Relaxed point defects in Ga2AsP (P-4m2)

Each is one defect in a periodic cell, named by the atoms that it adds and removes. Nearby atoms may have rearranged, and its site needn't be the most stable one. Unless it was free, the lattice is the bulk crystal's, which may come from another functional.

One interstitial P atom (As12Ga24P13, charge -1), loosely relaxed in r2SCAN+rVV10:
49
Lattice="-3.9161 -7.8322 -5.5414 3.9161 -7.8322 5.5414 -7.8322 3.9161 5.5414" pbc="T T T"
P -6.013 -5.882 -2.797
Ga -2.052 -11.685 -1.566
Ga -5.899 -7.839 -1.473
Ga -5.904 -3.918 -1.501
Ga -1.909 -8.049 -1.419
Ga -2.159 -3.641 -1.421
As -0.146 -11.677 -0.128
As -3.915 -7.812 -0.063
As -7.83 -3.988 -0.075
As -0.105 -3.91 -0.105
As -4.013 -3.868 0.043
Ga -0.269 -13.631 1.33
Ga -0.042 -5.881 1.326
Ga 0.022 -1.959 1.321
Ga -3.938 -9.767 1.387
Ga -7.784 -5.91 1.404
Ga -3.901 -5.872 1.407
Ga -7.541 -2.136 1.404
Ga -3.779 -1.899 1.426
Ga 0.011 -9.83 1.461
P -10.152 -0.959 2.197
P -9.793 -5.896 2.64
P -5.89 -9.779 2.743
P -1.984 -9.781 2.742
P -1.951 -5.882 2.738
P -1.855 -1.954 2.739
P 1.925 -9.575 2.794
P -5.847 -5.895 2.766
P -5.645 -1.952 2.773
P -8.843 -2.246 3.287
Ga -5.912 -11.719 4.089
Ga -5.912 -7.853 4.133
Ga -2.007 -7.827 4.106
Ga 1.936 -7.649 4.063
Ga -5.853 -3.919 4.091
Ga -1.97 -3.917 4.062
Ga -5.914 -0.006 4.081
As -0.009 -7.793 5.509
As 3.883 -7.781 5.514
As -3.904 -3.958 5.53
As -0.03 -3.902 5.505
As -3.932 -0.029 5.512
As -3.941 -7.919 5.594
As -7.791 -4.014 5.577
Ga -3.93 -1.978 6.94
Ga -3.981 -5.913 6.986
Ga -0.114 -5.855 6.952
P -5.918 -1.872 8.22
P -2.03 -5.859 8.313

One interstitial P atom (As12Ga24P13, charge -3), loosely relaxed in r2SCAN+rVV10:
49
Lattice="-3.9161 -7.8322 -5.5414 3.9161 -7.8322 5.5414 -7.8322 3.9161 5.5414" pbc="T T T"
P -3.064 -7.771 -4.234
Ga -3.784 -5.712 -3.603
P -5.906 -5.823 -2.622
P -1.824 -10.08 -2.517
P -1.76 -5.592 -2.44
Ga -1.987 -7.838 -1.698
Ga -1.84 -12.062 -1.374
Ga -5.849 -7.834 -1.361
Ga -5.968 -3.858 -1.309
Ga -1.906 -3.65 -1.281
As -3.803 -7.777 -0.053
As -0.087 -7.831 -0.055
As -3.844 -11.79 -0.001
As 0.064 -11.925 0.1
As -7.984 -3.905 0.079
As -3.929 -3.88 0.065
As 0.048 -3.704 0.089
Ga -0.017 -9.836 1.311
Ga -3.767 -9.73 1.331
Ga -0.087 -5.809 1.293
Ga -7.901 -5.923 1.49
Ga -3.92 -5.891 1.464
Ga -7.894 -1.913 1.497
Ga -3.914 -1.948 1.512
Ga 0.107 -2.004 1.782
P -5.733 -9.78 2.585
P 1.852 -5.969 2.636
P -1.892 -9.814 2.767
P -5.906 -5.915 2.786
P -1.944 -5.87 2.762
P -5.889 -1.963 2.811
P -1.975 -1.984 2.878
Ga -5.788 -11.8 3.816
Ga 1.915 -7.945 3.894
Ga -5.87 -7.932 4.079
Ga -1.874 -7.846 4.082
Ga -5.909 -3.952 4.13
Ga -5.865 -0.001 4.143
Ga -1.942 -3.961 4.156
As -7.807 -11.082 4.748
As -3.868 -7.873 5.483
As 0.105 -7.888 5.517
As -3.92 -3.963 5.548
As -3.914 -0.034 5.584
Ga -3.881 -5.931 6.943
Ga 0.105 -5.925 6.941
Ga -3.915 -2.022 7.015
P -1.878 -5.99 8.208
P -5.89 -5.916 8.172

One interstitial P atom (As12Ga24P13, charge +2, atomic moments summing to 0.6 μB), loosely relaxed in r2SCAN+rVV10:
49
Lattice="-3.9161 -7.8322 -5.5414 3.9161 -7.8322 5.5414 -7.8322 3.9161 5.5414" pbc="T T T"
P -5.882 -5.881 -2.799
Ga -1.994 -8.139 -1.557
Ga -5.885 -7.838 -1.482
Ga -5.957 -3.905 -1.529
Ga -1.953 -11.822 -1.437
Ga -2.239 -3.3 -1.311
P -1.705 -5.532 -0.797
As -3.924 -7.838 -0.065
As -7.853 -3.956 -0.043
As -4.124 -3.809 0.08
Ga -7.732 -1.992 1.345
Ga -0.027 -13.705 1.425
Ga -3.924 -9.789 1.388
Ga -0.049 -9.803 1.37
Ga -7.803 -5.923 1.361
Ga -3.9 -5.887 1.392
Ga -0.076 -1.951 1.41
Ga 0.063 -5.973 1.485
Ga -3.938 -1.837 1.474
P -9.8 -6.088 2.631
P -5.864 -9.801 2.734
P -1.97 -9.778 2.724
P -5.874 -5.908 2.724
P -1.945 -5.882 2.727
P -9.705 -2.21 2.653
P -5.874 -1.98 2.766
P -1.977 -1.973 2.754
Ga -5.828 -0.005 4.008
Ga -5.879 -11.75 4.059
Ga -5.867 -7.854 4.062
Ga -1.96 -7.837 4.07
Ga 1.969 -7.763 4.113
Ga -5.854 -3.965 4.058
Ga -1.953 -3.939 4.069
As -7.843 -3.961 5.45
As -7.811 -11.756 5.526
As -7.803 -7.854 5.52
As -3.915 -7.852 5.506
As -0.006 -7.794 5.509
As -3.906 -3.938 5.494
As -0.002 -3.907 5.501
As -7.806 -0.083 5.452
As -3.916 -0.042 5.491
Ga -3.854 -5.894 6.905
Ga 0.002 -5.843 6.934
Ga -3.879 -1.989 6.925
P -5.866 -5.685 8.167
P -1.95 -5.872 8.276
P -5.81 -1.973 8.29

One interstitial As atom (As13Ga24P12, charge +1), relaxed in r2SCAN+rVV10:
49
Lattice="-3.9161 -7.8322 -5.5414 3.9161 -7.8322 5.5414 -7.8322 3.9161 5.5414" pbc="T T T"
Ga -3.809 -5.859 -3.228
P -5.983 -5.871 -2.606
P -1.714 -5.869 -2.321
Ga -2.079 -11.738 -1.616
Ga -5.898 -7.877 -1.344
Ga -5.927 -3.861 -1.339
Ga -1.868 -3.793 -1.264
Ga -1.866 -7.943 -1.244
As -3.9 -7.849 0.033
As -7.929 -3.897 0.001
As -3.907 -3.874 0.013
Ga -3.896 -9.832 1.399
Ga -7.837 -5.857 1.393
Ga -0.002 -5.876 1.39
Ga -3.864 -5.845 1.383
Ga 0.025 -9.913 1.465
Ga -7.918 -1.951 1.462
Ga -3.929 -1.941 1.457
Ga 0.006 -1.837 1.476
P -5.837 -5.782 2.646
P -5.862 -9.815 2.686
P -1.942 -5.884 2.743
P -9.786 -5.787 2.745
P -1.952 -9.832 2.759
P -5.898 -1.951 2.759
P -1.959 -1.927 2.779
Ga -5.822 -11.872 3.895
Ga 1.839 -7.884 3.914
Ga -5.815 -7.736 3.89
Ga -1.97 -7.853 4.072
Ga -5.862 -3.91 4.071
Ga -1.95 -3.924 4.065
Ga -5.866 -0.003 4.073
As -7.885 -7.658 5.195
As -3.96 -7.868 5.479
As 0.014 -7.884 5.474
As -3.901 -3.933 5.493
As 0.014 -3.934 5.486
As -7.73 -4.004 5.629
As -3.95 -0.011 5.562
As -7.742 0.093 5.63
As -6.917 -9.787 5.707
Ga -3.877 -5.91 6.884
Ga 0.083 -5.921 6.851
Ga -3.91 -1.994 6.927
P -5.828 -5.977 8.243
P -1.88 -5.979 8.163
P -5.882 -1.978 8.231
As -3.973 -4.084 10.754

One interstitial As atom (As13Ga24P12, charge +3), loosely relaxed in r2SCAN+rVV10:
49
Lattice="-3.9161 -7.8322 -5.5414 3.9161 -7.8322 5.5414 -7.8322 3.9161 5.5414" pbc="T T T"
P -6.058 -5.886 -2.624
Ga -1.969 -3.862 -1.453
Ga -1.998 -11.801 -1.449
Ga -5.874 -7.895 -1.385
Ga -1.96 -7.897 -1.446
Ga -5.875 -3.86 -1.418
As -0.001 -11.747 0
As -3.904 -7.846 0.002
As -7.868 -3.931 0.02
As -3.915 -3.94 -0.006
As -0.021 -3.927 -0.01
As -0.049 0.008 0.04
As -7.802 -7.861 0.058
Ga -3.896 -9.807 1.421
Ga 0.004 -9.752 1.431
Ga -3.872 -5.892 1.405
Ga -0.035 -5.88 1.424
Ga -3.816 -1.992 1.427
Ga -7.849 -5.913 1.471
Ga 0.027 -2.006 1.467
Ga -0.297 -13.677 1.579
Ga -7.544 -1.976 1.611
P -1.951 -9.806 2.748
P -5.843 -5.782 2.708
P -5.883 -9.827 2.771
P 1.942 -9.772 2.761
P -9.776 -5.92 2.786
P -1.963 -5.891 2.779
P 1.922 -5.886 2.753
P -9.787 -1.959 2.752
P -1.91 -1.981 2.795
P -5.673 -1.99 2.898
Ga -5.93 -11.925 3.963
Ga -5.874 -7.712 3.955
Ga -1.904 -7.863 4.058
Ga 1.9 -7.81 4.068
Ga -1.93 -3.945 4.106
Ga -5.826 -3.949 4.185
Ga -5.846 -0.034 4.189
As -3.89 -7.888 5.539
As -7.836 -3.907 5.519
As 0.001 -7.867 5.561
As -3.859 -3.954 5.575
As 0.002 -3.942 5.566
As -5.859 -9.826 5.712
Ga -3.968 -5.902 6.98
Ga -0.051 -5.903 6.954
Ga -3.955 -1.996 6.995
P -2.002 -6.024 8.271

One interstitial As atom (As13Ga24P12, charge -1), loosely relaxed in r2SCAN+rVV10:
49
Lattice="-3.9161 -7.8322 -5.5414 3.9161 -7.8322 5.5414 -7.8322 3.9161 5.5414" pbc="T T T"
P -5.895 -5.65 -2.768
P -2.008 -5.843 -2.736
Ga -5.842 -3.757 -1.453
Ga -1.868 -11.743 -1.433
Ga -1.89 -7.799 -1.427
Ga -5.752 -7.592 -1.436
Ga -1.926 -3.896 -1.371
As -3.865 -11.735 -0.041
As -7.75 -7.776 -0.027
As -3.836 -7.795 -0.006
As -7.784 -3.861 -0.006
As -3.899 -3.912 -0.004
Ga 0.427 -1.916 1.326
Ga -0.023 -13.698 1.447
Ga -3.859 -9.757 1.376
Ga -3.831 -5.859 1.43
Ga 0.11 -5.873 1.448
Ga -7.692 -5.834 1.41
Ga -7.961 -1.922 1.425
Ga 0.039 -9.77 1.452
Ga -4.108 -2.042 1.471
As -1.563 -0.968 2.046
P -5.792 -9.713 2.699
P -1.872 -5.925 2.738
P 1.959 -9.797 2.843
P -1.93 -9.694 2.754
P -9.559 -5.851 2.815
P -5.765 -5.828 2.765
P -6.064 -1.934 2.762
P -2.889 -2.221 3.447
Ga -5.74 -11.67 3.988
Ga -5.822 -7.785 4.085
Ga -1.903 -7.792 4.12
Ga -5.819 -3.874 4.107
Ga -5.822 0.013 4.087
Ga 2.039 -7.833 4.166
Ga -1.954 -4.123 4.172
As -7.627 -11.667 5.429
As -3.892 -7.81 5.539
As 0.03 -7.858 5.577
As -7.762 -7.813 5.559
As -3.92 -4.004 5.643
As -7.766 -3.904 5.555
As -7.746 0.005 5.561
Ga -3.843 -1.944 6.923
Ga 0.015 -5.853 6.953
Ga -3.951 -5.92 7.051
P -1.937 -5.853 8.297
P -5.779 -1.953 8.33

One interstitial As atom (As13Ga24P12, charge -3), loosely relaxed in r2SCAN+rVV10:
49
Lattice="-3.9161 -7.8322 -5.5414 3.9161 -7.8322 5.5414 -7.8322 3.9161 5.5414" pbc="T T T"
As -3.022 -7.804 -4.191
Ga -3.815 -5.675 -3.687
P -5.907 -5.794 -2.647
P -1.817 -5.512 -2.478
P -1.748 -10.046 -2.417
Ga -2.009 -7.778 -1.669
Ga -5.849 -7.802 -1.39
Ga -1.888 -12.017 -1.331
Ga -5.975 -3.846 -1.306
Ga -1.882 -3.563 -1.3
As -0.111 -7.848 -0.057
As -3.895 -11.78 0.019
As -7.825 -7.804 0.022
As -3.843 -7.784 -0.029
As -3.921 -3.876 0.038
As -7.973 -3.872 0.085
As 0.03 -3.774 0.148
Ga -0.103 -9.856 1.304
Ga -0.085 -5.865 1.322
Ga -3.873 -9.739 1.375
Ga -3.904 -5.871 1.449
Ga -7.896 -5.89 1.511
Ga -7.905 -1.886 1.518
Ga -3.918 -1.942 1.484
Ga 0.146 -2.115 1.917
P 1.845 -9.73 2.626
P -5.847 -9.715 2.668
P -1.972 -9.804 2.769
P -5.883 -5.858 2.781
P -1.949 -5.877 2.785
P -5.888 -1.91 2.813
P -2.003 -1.98 2.89
Ga -5.82 -11.727 3.858
Ga 1.891 -7.772 3.859
Ga -5.857 -7.836 4.112
Ga -1.916 -7.842 4.108
Ga -5.928 -3.901 4.126
Ga -1.984 -3.954 4.161
Ga -5.891 0.059 4.153
As 0.096 -7.867 5.491
As -3.887 -7.817 5.54
As -7.779 -8.012 5.601
As -3.957 -3.938 5.56
Ga 0.094 -5.94 6.931
Ga -3.918 -5.866 7.022
Ga -3.934 -1.961 6.955
P -1.847 -5.946 8.194
P -5.952 -1.956 8.176
As -3.939 -4.612 10.274

One interstitial As atom (As13Ga24P12, charge +2, atomic moments summing to 0.6 μB), relaxed in r2SCAN+rVV10:
49
Lattice="-3.9161 -7.8322 -5.5414 3.9161 -7.8322 5.5414 -7.8322 3.9161 5.5414" pbc="T T T"
As -3.933 -7.813 -5.486
P -1.927 -9.806 -2.705
P -6.019 -5.88 -2.66
P -1.953 -5.879 -2.602
Ga -1.942 -11.811 -1.448
Ga -5.889 -7.873 -1.395
Ga -5.895 -3.869 -1.42
Ga -1.937 -7.875 -1.345
Ga -1.959 -3.885 -1.34
As -7.839 -7.84 0.024
As -3.922 -7.835 0.007
As -7.885 -3.918 0.004
As -3.949 -3.909 0.022
As 0.009 -3.909 0.056
Ga -3.882 -9.821 1.351
Ga -7.875 -5.896 1.45
Ga -3.893 -5.876 1.409
Ga 0.049 -9.786 1.476
Ga -0.001 -5.887 1.455
Ga -3.874 -1.968 1.451
Ga 0.049 -1.974 1.507
Ga -0.132 -13.695 1.682
Ga -7.72 -1.984 1.66
P -5.877 -9.824 2.617
P -1.956 -9.818 2.729
P -5.871 -5.782 2.697
P 1.977 -9.812 2.816
P -1.965 -5.898 2.769
P -1.934 -1.968 2.791
P -5.762 -1.973 2.872
Ga -5.92 -11.866 3.9
Ga -5.869 -7.761 3.88
Ga -1.924 -7.875 4.055
Ga 1.938 -7.826 4.097
Ga -1.935 -3.946 4.09
Ga -5.853 -3.938 4.155
Ga -5.882 -0.016 4.163
As -3.909 -7.909 5.52
As -0.003 -7.866 5.545
As -3.883 -3.978 5.536
As 0.024 -3.964 5.519
As -5.887 -9.808 5.56
As -7.798 -7.853 5.559
As -7.798 -3.932 5.582
Ga -0.031 -5.904 6.943
Ga -3.962 -2.003 6.912
Ga -3.975 -5.925 6.961
P -1.999 -6.007 8.245
P -5.862 -1.99 8.303

One interstitial Ga atom (As12Ga25P12, charge +3), relaxed in r2SCAN+rVV10:
49
Lattice="-3.9161 -7.8322 -5.5414 3.9161 -7.8322 5.5414 -7.8322 3.9161 5.5414" pbc="T T T"
P -1.969 -9.772 -2.762
P -1.971 -5.887 -2.751
P -5.938 -5.888 -2.747
Ga -5.772 -3.898 -1.534
Ga -1.998 -11.85 -1.355
Ga -5.894 -7.842 -1.419
Ga -2.003 -3.816 -1.357
Ga -1.975 -7.833 -1.269
As -3.974 -7.829 0.041
As -7.789 -3.917 0.012
As -3.956 -3.929 0.044
Ga -0.123 -13.624 1.427
Ga -3.934 -9.794 1.443
Ga -0.034 -9.776 1.439
Ga -0.038 -5.876 1.449
Ga -9.824 -3.914 1.37
Ga -3.928 -1.951 1.444
Ga -0.13 -2.049 1.441
Ga -7.73 -5.964 1.458
Ga -3.919 -5.89 1.471
Ga -7.736 -1.865 1.459
P 1.938 -9.8 2.748
P -5.887 -9.766 2.773
P -1.98 -9.765 2.77
P -5.847 -5.872 2.83
P -1.967 -5.877 2.786
P -5.847 -1.96 2.817
P -2.007 -1.965 2.812
Ga -5.889 -11.749 3.998
Ga 1.789 -7.831 4
Ga -5.865 -7.84 4.12
Ga -1.969 -7.821 4.116
Ga -5.865 -3.913 4.136
Ga -1.99 -3.935 4.113
Ga -5.875 0.009 4.108
As -7.833 -7.79 5.527
As -3.92 -7.806 5.547
As 3.826 -7.843 5.518
As -7.837 -0.036 5.527
As -3.934 -0.025 5.543
As -0.024 -7.833 5.567
As -7.804 -3.909 5.574
As -3.92 -3.914 5.562
As -0.044 -3.902 5.552
Ga -3.927 -5.86 6.972
Ga -0.032 -5.861 6.96
Ga -3.917 -1.969 6.975
P -1.976 -5.896 8.305
P -5.887 -1.949 8.288

One interstitial Ga atom (As12Ga25P12, charge +1), relaxed in r2SCAN+rVV10:
49
Lattice="-3.9161 -7.8322 -5.5414 3.9161 -7.8322 5.5414 -7.8322 3.9161 5.5414" pbc="T T T"
P -1.953 -5.865 -2.759
P -6 -5.877 -2.693
Ga -1.988 -11.751 -1.448
Ga -5.88 -7.854 -1.404
Ga -1.954 -7.837 -1.434
Ga -5.872 -3.89 -1.423
Ga -1.943 -3.897 -1.446
As -0.026 -11.719 -0.008
As -7.814 -7.837 0.04
As -3.911 -7.825 0.005
As -7.831 -3.928 0
As -3.897 -3.912 -0.019
Ga -3.914 -9.791 1.427
Ga -0.013 -9.76 1.429
Ga -7.839 -5.872 1.439
Ga -3.884 -5.856 1.406
Ga -0.006 -5.865 1.427
Ga -3.844 -1.965 1.419
Ga 0.02 -1.969 1.441
Ga -0.169 -13.688 1.543
Ga -7.665 -1.955 1.553
P -5.855 -5.751 2.708
P -5.887 -9.8 2.757
P -1.962 -9.792 2.762
P -9.78 -5.873 2.775
P -1.954 -5.868 2.767
P 1.942 -5.875 2.77
P -5.735 -1.96 2.835
P -1.922 -1.958 2.782
Ga -5.896 -11.905 3.984
Ga -5.884 -7.685 3.977
Ga -1.933 -7.83 4.078
Ga 1.934 -7.836 4.075
Ga -5.844 -3.899 4.146
Ga -1.954 -3.919 4.103
Ga -5.847 -0.021 4.149
Ga -5.874 -9.794 5.54
As -3.898 -7.837 5.516
As 0.007 -7.849 5.528
As 3.88 -7.835 5.543
As -7.827 -3.898 5.535
As -0.009 -3.922 5.549
As -7.825 0.004 5.539
As -3.892 -3.926 5.565
Ga -0.032 -5.896 6.94
Ga -3.954 -5.89 6.96
Ga -3.94 -1.97 6.985
P -1.987 -6.003 8.253
P -5.886 -5.874 8.293

As in place of one Ga atom (As25Ga47P24, charge +2), relaxed in r2SCAN+rVV10:
96
Lattice="0 7.8322 11.0828 7.8322 -11.7483 0 7.8322 11.7483 0" pbc="T T T"
As 3.934 -0.015 0
As 7.832 -0.013 -0.001
As 3.935 3.932 0.001
As 7.832 3.925 0.01
As 11.73 3.933 -0.001
As 7.833 -9.791 1.419
Ga 3.925 -1.971 1.433
Ga 7.834 -1.969 1.435
Ga 11.741 -1.972 1.433
Ga 3.953 1.957 1.379
Ga 7.833 1.952 1.422
Ga 11.715 1.958 1.376
Ga 3.93 5.886 1.437
Ga 7.833 5.883 1.441
Ga 11.736 5.887 1.436
Ga 7.833 -5.839 1.502
Ga 7.833 9.752 1.495
P 5.857 -5.865 2.78
P 9.807 -5.864 2.781
P 5.874 -1.959 2.768
P 9.79 -1.959 2.769
P 1.957 1.957 2.774
P 5.866 1.958 2.78
P 9.8 1.958 2.778
P 13.705 1.958 2.777
P 5.876 5.871 2.775
P 9.789 5.872 2.774
P 5.86 9.775 2.777
P 9.803 9.775 2.777
Ga 5.872 -3.902 4.115
Ga 9.79 -3.903 4.117
Ga 5.88 -0.007 4.1
Ga 9.78 -0.006 4.1
Ga 5.881 3.919 4.108
Ga 9.785 3.918 4.105
Ga 1.937 3.96 4.134
Ga 13.727 3.961 4.134
Ga 5.877 7.814 4.118
Ga 9.786 7.814 4.117
Ga 5.899 11.698 4.128
Ga 9.762 11.697 4.127
As 7.83 -3.919 5.543
As 3.915 0.014 5.521
As 7.83 0.006 5.541
As 11.745 0.014 5.522
As 3.916 3.903 5.539
As 7.834 3.912 5.547
As 11.746 3.902 5.54
As 3.915 7.828 5.538
As 7.832 7.826 5.548
As 11.747 7.828 5.539
As 7.83 11.747 5.568
As 7.832 15.668 5.57
Ga 7.834 -5.856 6.989
Ga 7.833 -1.955 6.954
Ga 11.753 1.949 6.981
Ga 3.915 1.951 6.982
Ga 7.833 1.956 6.972
Ga 3.918 5.876 6.974
Ga 7.833 5.866 6.976
Ga 11.75 5.876 6.973
Ga 3.943 9.791 6.951
Ga 7.833 9.771 6.985
Ga 11.723 9.791 6.951
Ga 7.833 13.708 6.994
P 5.865 -1.955 8.285
P 9.799 -1.953 8.284
P 5.883 1.948 8.321
P 9.782 1.947 8.322
P 1.955 5.879 8.325
P 5.874 5.861 8.313
P 9.791 5.86 8.312
P 13.711 5.88 8.324
P 5.874 9.791 8.314
P 9.79 9.791 8.314
P 5.872 13.711 8.319
P 9.793 13.71 8.318
Ga 5.816 -0.025 9.626
Ga 9.851 -0.026 9.627
Ga 5.888 7.826 9.633
Ga 9.777 7.826 9.633
Ga 2.023 7.858 9.621
Ga 13.645 7.857 9.622
Ga 5.894 11.747 9.641
Ga 9.771 11.747 9.641
Ga 1.959 3.917 9.653
Ga 5.871 3.908 9.65
Ga 9.793 3.909 9.65
Ga 13.704 3.919 9.653
As 7.833 0.036 11.071
As 3.915 3.915 11.08
As 7.832 3.893 11.08
As 11.747 3.914 11.08
As 11.731 7.816 11.082
As 7.831 15.682 11.081
As 7.834 19.546 11.064

P in place of one Ga atom (As24Ga47P25, charge +2), relaxed in r2SCAN+rVV10:
96
Lattice="0 7.8322 11.0828 7.8322 -11.7483 0 7.8322 11.7483 0" pbc="T T T"
As 7.834 -11.7 0.036
As 7.833 -7.877 0.043
As 7.834 3.929 0.011
As 7.832 7.865 0
P 7.833 -9.789 1.425
Ga 3.925 -1.973 1.431
Ga 7.835 -1.984 1.429
Ga 11.742 -1.973 1.43
Ga 3.933 1.956 1.372
Ga 7.833 1.951 1.419
Ga 11.737 1.956 1.372
Ga 3.933 5.884 1.436
Ga 7.835 5.892 1.441
Ga 11.739 5.886 1.436
Ga 7.836 -5.864 1.502
Ga 7.834 9.775 1.492
P 1.866 1.957 2.711
P 13.801 1.957 2.713
P 5.86 -5.867 2.78
P 9.809 -5.867 2.78
P 5.876 -1.961 2.764
P 9.792 -1.961 2.766
P 5.854 1.958 2.776
P 9.812 1.956 2.773
P 5.877 5.87 2.774
P 9.792 5.871 2.774
P 5.862 9.773 2.775
P 9.803 9.775 2.774
Ga 5.874 -3.903 4.113
Ga 9.792 -3.904 4.114
Ga 5.878 -0.007 4.095
Ga 9.784 -0.007 4.096
Ga 5.878 3.916 4.109
Ga 9.791 3.915 4.105
Ga 1.922 3.95 4.118
Ga 13.746 3.95 4.12
Ga 5.879 7.812 4.117
Ga 9.787 7.814 4.115
Ga 5.918 11.707 4.109
Ga 9.745 11.706 4.108
As 7.832 -3.921 5.542
As 3.905 0.022 5.505
As 7.831 0.008 5.534
As 11.758 0.021 5.505
As 3.905 3.894 5.532
As 7.836 3.908 5.543
As 11.759 3.895 5.532
As 3.916 7.827 5.536
As 7.834 7.825 5.548
As 11.75 7.826 5.536
As 7.831 11.747 5.57
As 7.834 15.669 5.575
Ga 7.834 -1.953 6.946
Ga 3.948 9.795 6.941
Ga 11.722 9.795 6.938
Ga 7.836 -5.854 6.993
Ga 3.919 1.944 6.985
Ga 11.752 1.944 6.983
Ga 7.834 1.953 6.972
Ga 3.909 5.874 6.973
Ga 7.834 5.862 6.973
Ga 11.759 5.874 6.972
Ga 7.835 9.769 6.985
Ga 7.835 13.708 6.996
P 5.865 -1.952 8.275
P 9.801 -1.948 8.275
P 5.89 1.934 8.329
P 9.777 1.935 8.328
P 1.95 5.89 8.337
P 5.873 5.854 8.31
P 9.794 5.854 8.309
P 13.718 5.89 8.333
P 5.875 9.79 8.311
P 9.794 9.789 8.311
P 5.873 13.712 8.321
P 9.794 13.711 8.321
Ga 5.825 -0.04 9.64
Ga 9.843 -0.038 9.64
Ga 5.873 3.901 9.648
Ga 9.794 3.902 9.647
Ga 5.888 7.823 9.629
Ga 9.779 7.823 9.63
Ga 2.014 7.875 9.632
Ga 13.655 7.873 9.63
Ga 5.897 11.746 9.64
Ga 9.771 11.745 9.64
Ga 1.959 3.92 9.654
Ga 13.707 3.922 9.653
As 3.917 3.913 11.078
As 7.833 3.871 11.078
As 11.749 3.912 11.078
As 3.934 7.815 11.08
As 7.833 7.811 11.079
As 11.733 7.815 11.078
As 3.937 11.764 11.081
As 11.73 11.764 11.082

Ga in place of one P atom (As24Ga49P23, charge -2), relaxed in r2SCAN+rVV10:
96
Lattice="0 7.8322 11.0828 7.8322 -11.7483 0 7.8322 11.7483 0" pbc="T T T"
As 3.918 -3.918 -0.001
As 7.827 -3.914 0.006
As 11.751 -3.914 0.003
As 7.83 0.003 0.004
As 11.748 0.006 0.005
As 7.826 7.83 0.004
Ga 7.856 -9.793 1.444
Ga 7.85 -5.886 1.432
Ga 3.898 -1.952 1.435
Ga 7.828 -1.952 1.44
Ga 11.747 -1.952 1.438
Ga 3.89 1.96 1.446
Ga 3.894 5.864 1.432
Ga 7.826 5.863 1.428
Ga 11.754 5.864 1.426
Ga 7.85 9.796 1.441
Ga 7.835 1.955 1.452
Ga 11.744 1.959 1.452
P 5.887 1.956 2.746
P 13.691 1.955 2.747
P 5.878 -5.885 2.769
P 9.787 -5.82 2.791
P 5.866 -1.955 2.777
P 9.786 -1.928 2.781
Ga 1.955 1.964 2.779
P 9.789 1.956 2.766
P 9.79 5.841 2.764
P 5.866 5.866 2.767
P 9.791 9.738 2.797
P 5.875 9.795 2.773
Ga 5.875 -3.923 4.102
Ga 9.79 -3.886 4.104
Ga 1.959 0.003 4.076
Ga 5.849 0.018 4.109
Ga 9.79 0.018 4.118
Ga 13.734 0.016 4.11
Ga 1.958 3.923 4.072
Ga 5.847 3.895 4.102
Ga 9.79 3.895 4.101
Ga 13.734 3.893 4.104
Ga 5.872 7.828 4.101
Ga 9.79 7.796 4.094
As 7.821 -0.001 5.544
As 11.759 0 5.543
As 7.827 3.909 5.525
As 11.752 3.914 5.525
As 3.918 7.836 5.549
As 7.831 7.821 5.542
As 11.746 7.824 5.543
As 7.846 -7.789 5.556
As 7.829 -3.914 5.55
As 3.903 -0.036 5.563
As 3.901 3.96 5.551
As 7.846 11.711 5.565
Ga 3.902 1.968 6.93
Ga 7.841 13.716 6.933
Ga 7.816 -5.875 6.998
Ga 7.836 -1.958 6.985
Ga 7.832 1.962 6.972
Ga 11.75 1.964 6.97
Ga 3.934 5.873 6.994
Ga 7.834 5.857 6.964
Ga 11.746 5.86 6.966
Ga 3.913 9.792 6.984
Ga 7.807 9.781 6.989
Ga 11.774 9.783 6.991
P 5.886 -1.972 8.335
P 9.79 -1.959 8.33
P 5.852 1.972 8.28
P 9.79 1.959 8.314
P 1.96 5.879 8.322
P 5.898 5.869 8.316
P 9.788 5.869 8.309
P 13.681 5.873 8.317
P 5.861 9.776 8.334
P 9.789 9.782 8.31
P 5.89 13.718 8.284
P 9.788 13.705 8.302
Ga 5.878 0.025 9.622
Ga 1.955 3.911 9.646
Ga 5.876 3.909 9.642
Ga 13.705 3.91 9.642
Ga 5.87 7.807 9.65
Ga 9.788 11.749 9.645
Ga 5.863 11.77 9.627
Ga 9.786 0.005 9.675
Ga 9.789 3.914 9.654
Ga 1.956 7.826 9.681
Ga 9.789 7.828 9.652
Ga 13.707 7.808 9.653
As 7.797 0.003 11.065
As 3.941 7.828 11.074
As 15.633 7.821 11.076
As 7.821 11.738 11.075
As 11.754 11.741 11.073
As 3.941 11.753 11.067
